Relaxed structures: Cs2TeO2F4

Films of Cs2TeO2F4 with (010) faces were cut to different thicknesses. Each has the bulk's composition, and bare surfaces. Indices refer to the conventional cell of the ordered crystal (C2/m). The in-plane lattice was held at the bulk's, and all atoms relaxed.

Cs2TeO2F4 (C2/m), relaxed in PBEsol:
{"group": "C2/m", "cell": {"a": 10.895, "b": 6.253, "c": 5.102, "beta": 93.31}, "sites": [["Cs", "4i", 0.1782, 0.5, 0.3035], ["F", "8j", 0.0636, 0.2278, 0.7777], ["O", "4i", 0.1461, 0, 0.1892], ["Te", "2a", 0, 0, 0]]}

The (010) surface of Cs2TeO2F4 (C2/m), 6.3 Å film, relaxed in HSE06:
18
Lattice="5.2153 -0.0039 0 -0.638 11.0605 0 0 0 18.9786" pbc="T T F"
F 0.917 4.968 6.961
F 3.66 6.088 6.961
Cs 1.643 2.266 7.819
Cs 2.934 8.791 7.819
Te -0.319 5.53 8.31
O 4.187 3.872 8.353
O 0.391 7.184 8.353
F 3.995 0.554 9.229
F 0.582 10.503 9.229
F 0.901 4.972 9.749
F 3.677 6.084 9.749
O 0.71 1.654 10.625
O 3.868 9.403 10.625
Te 0 0 10.668
Cs 3.253 3.261 11.159
Cs 1.324 7.796 11.159
F 3.979 0.558 12.017
F 0.598 10.499 12.017

The (010) surface of Cs2TeO2F4 (C2/m), 6.3 Å film, relaxed in PBEsol:
18
Lattice="5.0991 -0.0011 0 -0.6182 10.8757 0 0 0 18.9786" pbc="T T F"
F 0.927 4.847 6.9
F 3.554 6.028 6.9
Cs 1.573 2.189 7.862
Cs 2.908 8.686 7.862
O 4.048 3.777 8.313
Te -0.309 5.438 8.261
O 0.433 7.097 8.313
F 3.884 0.591 9.253
F 0.597 10.284 9.253
F 0.906 4.846 9.726
F 3.575 6.029 9.726
Te 0 0 10.718
O 0.742 1.659 10.666
O 3.738 9.215 10.666
Cs 3.217 3.248 11.117
Cs 1.264 7.627 11.117
F 3.863 0.59 12.078
F 0.618 10.285 12.078

The (010) surface of Cs2TeO2F4 (C2/m), 6.3 Å film, relaxed in r2SCAN:
18
Lattice="5.0577 0.0233 0 -0.561 10.9572 0 0 0 18.9786" pbc="T T F"
F 0.946 4.887 6.902
F 3.55 6.094 6.902
Cs 1.583 2.183 7.834
Cs 2.914 8.797 7.834
O 4.029 3.857 8.303
Te -0.281 5.479 8.251
O 0.468 7.124 8.303
F 3.855 0.62 9.272
F 0.642 10.361 9.272
F 0.923 4.882 9.706
F 3.574 6.098 9.706
Te 0 0 10.728
O 0.748 1.645 10.676
O 3.748 9.335 10.676
Cs 3.195 3.319 11.144
Cs 1.302 7.662 11.144
F 3.831 0.615 12.077
F 0.666 10.366 12.077

The (010) surface of Cs2TeO2F4 (C2/m), 9.4 Å film, relaxed in HSE06:
27
Lattice="5.2153 -0.0039 0 -0.638 11.0605 0 0 0 22.1068" pbc="T T F"
F 0.911 4.922 6.576
F 3.666 6.135 6.576
Te -0.319 5.53 7.894
Cs 1.632 2.285 7.965
O 4.158 3.884 7.981
O 0.42 7.173 7.981
Cs 2.945 8.772 7.965
F 0.898 4.929 9.327
F 3.679 6.128 9.327
F 4.04 0.642 9.635
F 0.537 10.414 9.635
Te 0 0 11.053
O 0.835 1.592 11.053
Cs 3.578 3.609 11.053
Cs 0.999 7.448 11.053
O 3.743 9.465 11.053
F 4.04 0.642 12.472
F 0.537 10.414 12.472
F 0.898 4.929 12.779
F 3.679 6.128 12.779
Cs 1.632 2.285 14.142
O 4.158 3.884 14.126
O 0.42 7.173 14.126
Cs 2.945 8.772 14.142
Te -0.319 5.53 14.213
F 0.911 4.922 15.53
F 3.666 6.135 15.53

The (010) surface of Cs2TeO2F4 (C2/m), 9.4 Å film, relaxed in PBEsol:
27
Lattice="5.0991 -0.0011 0 -0.6182 10.8757 0 0 0 22.1068" pbc="T T F"
F 0.923 4.797 6.604
F 3.558 6.078 6.604
Te -0.309 5.438 7.933
Cs 1.566 2.212 8.02
O 4.017 3.791 8.024
O 0.464 7.084 8.024
Cs 2.914 8.663 8.02
F 0.904 4.804 9.391
F 3.577 6.07 9.391
F 3.928 0.67 9.612
F 0.553 10.204 9.612
Te 0 0 11.053
O 0.866 1.594 11.053
Cs 3.461 3.562 11.053
Cs 1.02 7.312 11.053
O 3.615 9.28 11.053
F 3.928 0.67 12.495
F 0.553 10.204 12.495
F 0.904 4.804 12.716
F 3.577 6.07 12.716
Cs 1.566 2.212 14.086
O 4.017 3.791 14.083
O 0.464 7.084 14.083
Cs 2.914 8.663 14.086
Te -0.309 5.438 14.174
F 0.923 4.797 15.503
F 3.558 6.078 15.503

The (010) surface of Cs2TeO2F4 (C2/m), 9.4 Å film, relaxed in r2SCAN:
27
Lattice="5.0577 0.0233 0 -0.561 10.9572 0 0 0 22.1068" pbc="T T F"
F 0.941 4.837 6.6
F 3.556 6.143 6.6
Te -0.281 5.479 7.92
Cs 1.568 2.199 7.983
O 3.996 3.871 8.004
O 0.5 7.11 8.004
Cs 2.929 8.782 7.983
F 0.92 4.841 9.367
F 3.576 6.14 9.367
F 3.9 0.701 9.621
F 0.597 10.279 9.621
Te 0 0 11.053
O 0.876 1.576 11.053
Cs 3.406 3.619 11.053
Cs 1.091 7.361 11.053
O 3.62 9.404 11.053
F 3.9 0.701 12.486
F 0.597 10.279 12.486
F 0.92 4.841 12.74
F 3.576 6.14 12.74
Cs 1.568 2.199 14.124
O 3.996 3.871 14.103
O 0.5 7.11 14.103
Cs 2.929 8.782 14.124
Te -0.281 5.479 14.187
F 0.941 4.837 15.507
F 3.556 6.143 15.507

The (010) surface of Cs2TeO2F4 (C2/m), 12.5 Å film, relaxed in HSE06:
36
Lattice="5.2153 -0.0039 0 -0.638 11.0605 0 0 0 25.2351" pbc="T T F"
F 0.91 4.94 6.683
F 3.668 6.116 6.683
Cs 1.669 2.296 7.9
Cs 2.908 8.761 7.9
Te -0.319 5.53 8.015
O 4.167 3.882 8.096
O 0.411 7.175 8.096
F 4.038 0.632 9.403
F 0.903 4.936 9.447
F 3.675 6.121 9.447
F 0.54 10.425 9.403
Te 0 0 10.815
O 0.827 1.595 10.836
O 3.75 9.462 10.836
Cs 3.513 3.601 11.153
Cs 1.064 7.455 11.153
F 4.033 0.651 12.224
F 0.545 10.406 12.224
F 0.864 4.876 13.011
F 3.714 6.181 13.011
Cs 1.383 1.925 14.082
Cs 3.194 9.132 14.082
O 4.069 3.931 14.399
Te -0.319 5.53 14.42
O 0.508 7.125 14.399
F 3.994 0.591 15.788
F 0.859 4.895 15.832
F 3.719 6.162 15.832
F 0.584 10.466 15.788
O 0.73 1.645 17.139
O 3.848 9.412 17.139
Te 0 0 17.22
Cs 3.227 3.23 17.335
Cs 1.35 7.826 17.335
F 3.987 0.586 18.552
F 0.591 10.47 18.552

The (010) surface of Cs2TeO2F4 (C2/m), 12.5 Å film, relaxed in PBEsol:
36
Lattice="5.0991 -0.0011 0 -0.6182 10.8757 0 0 0 25.2351" pbc="T T F"
F 0.92 4.816 6.714
F 3.561 6.058 6.714
Cs 1.596 2.224 7.97
Cs 2.885 8.651 7.97
O 4.025 3.789 8.145
Te -0.309 5.438 8.059
O 0.455 7.086 8.145
F 3.926 0.662 9.425
F 0.555 10.212 9.425
F 0.908 4.809 9.515
F 3.572 6.065 9.515
Te 0 0 10.862
O 0.858 1.598 10.881
O 3.623 9.277 10.881
Cs 3.415 3.546 11.16
Cs 1.066 7.329 11.16
F 3.918 0.68 12.289
F 0.563 10.195 12.289
F 0.872 4.757 12.946
F 3.609 6.118 12.946
Cs 1.375 1.891 14.075
Cs 3.106 8.984 14.075
O 3.932 3.839 14.354
Te -0.309 5.438 14.373
O 0.549 7.036 14.354
F 3.882 0.627 15.72
F 0.599 10.247 15.72
F 0.864 4.775 15.81
F 3.617 6.1 15.81
O 0.765 1.648 17.09
O 3.716 9.227 17.09
Te 0 0 17.176
Cs 3.194 3.213 17.265
Cs 1.287 7.662 17.265
F 3.87 0.62 18.521
F 0.611 10.254 18.521

The (010) surface of Cs2TeO2F4 (C2/m), 12.5 Å film, relaxed in r2SCAN:
36
Lattice="5.0577 0.0233 0 -0.561 10.9572 0 0 0 25.2351" pbc="T T F"
F 0.939 4.856 6.696
F 3.558 6.124 6.696
Cs 1.596 2.211 7.923
Cs 2.901 8.769 7.923
Te -0.281 5.479 8.03
O 4.006 3.868 8.111
O 0.491 7.112 8.111
F 3.897 0.694 9.436
F 0.599 10.287 9.436
F 0.924 4.847 9.476
F 3.572 6.134 9.476
Te 0 0 10.865
O 0.868 1.581 10.878
O 3.629 9.4 10.878
Cs 3.371 3.602 11.147
Cs 1.126 7.378 11.147
F 3.889 0.708 12.281
F 0.608 10.273 12.281
F 0.888 4.794 12.954
F 3.608 6.186 12.954
Cs 1.407 1.9 14.088
Cs 3.09 9.081 14.088
O 3.909 3.921 14.357
Te -0.281 5.479 14.371
O 0.588 7.059 14.357
F 3.853 0.655 15.759
F 0.88 4.808 15.799
F 3.617 6.173 15.799
F 0.644 10.325 15.759
O 0.772 1.634 17.124
O 3.725 9.347 17.124
Te 0 0 17.205
Cs 3.182 3.291 17.312
Cs 1.315 7.69 17.312
F 3.838 0.646 18.539
F 0.659 10.335 18.539
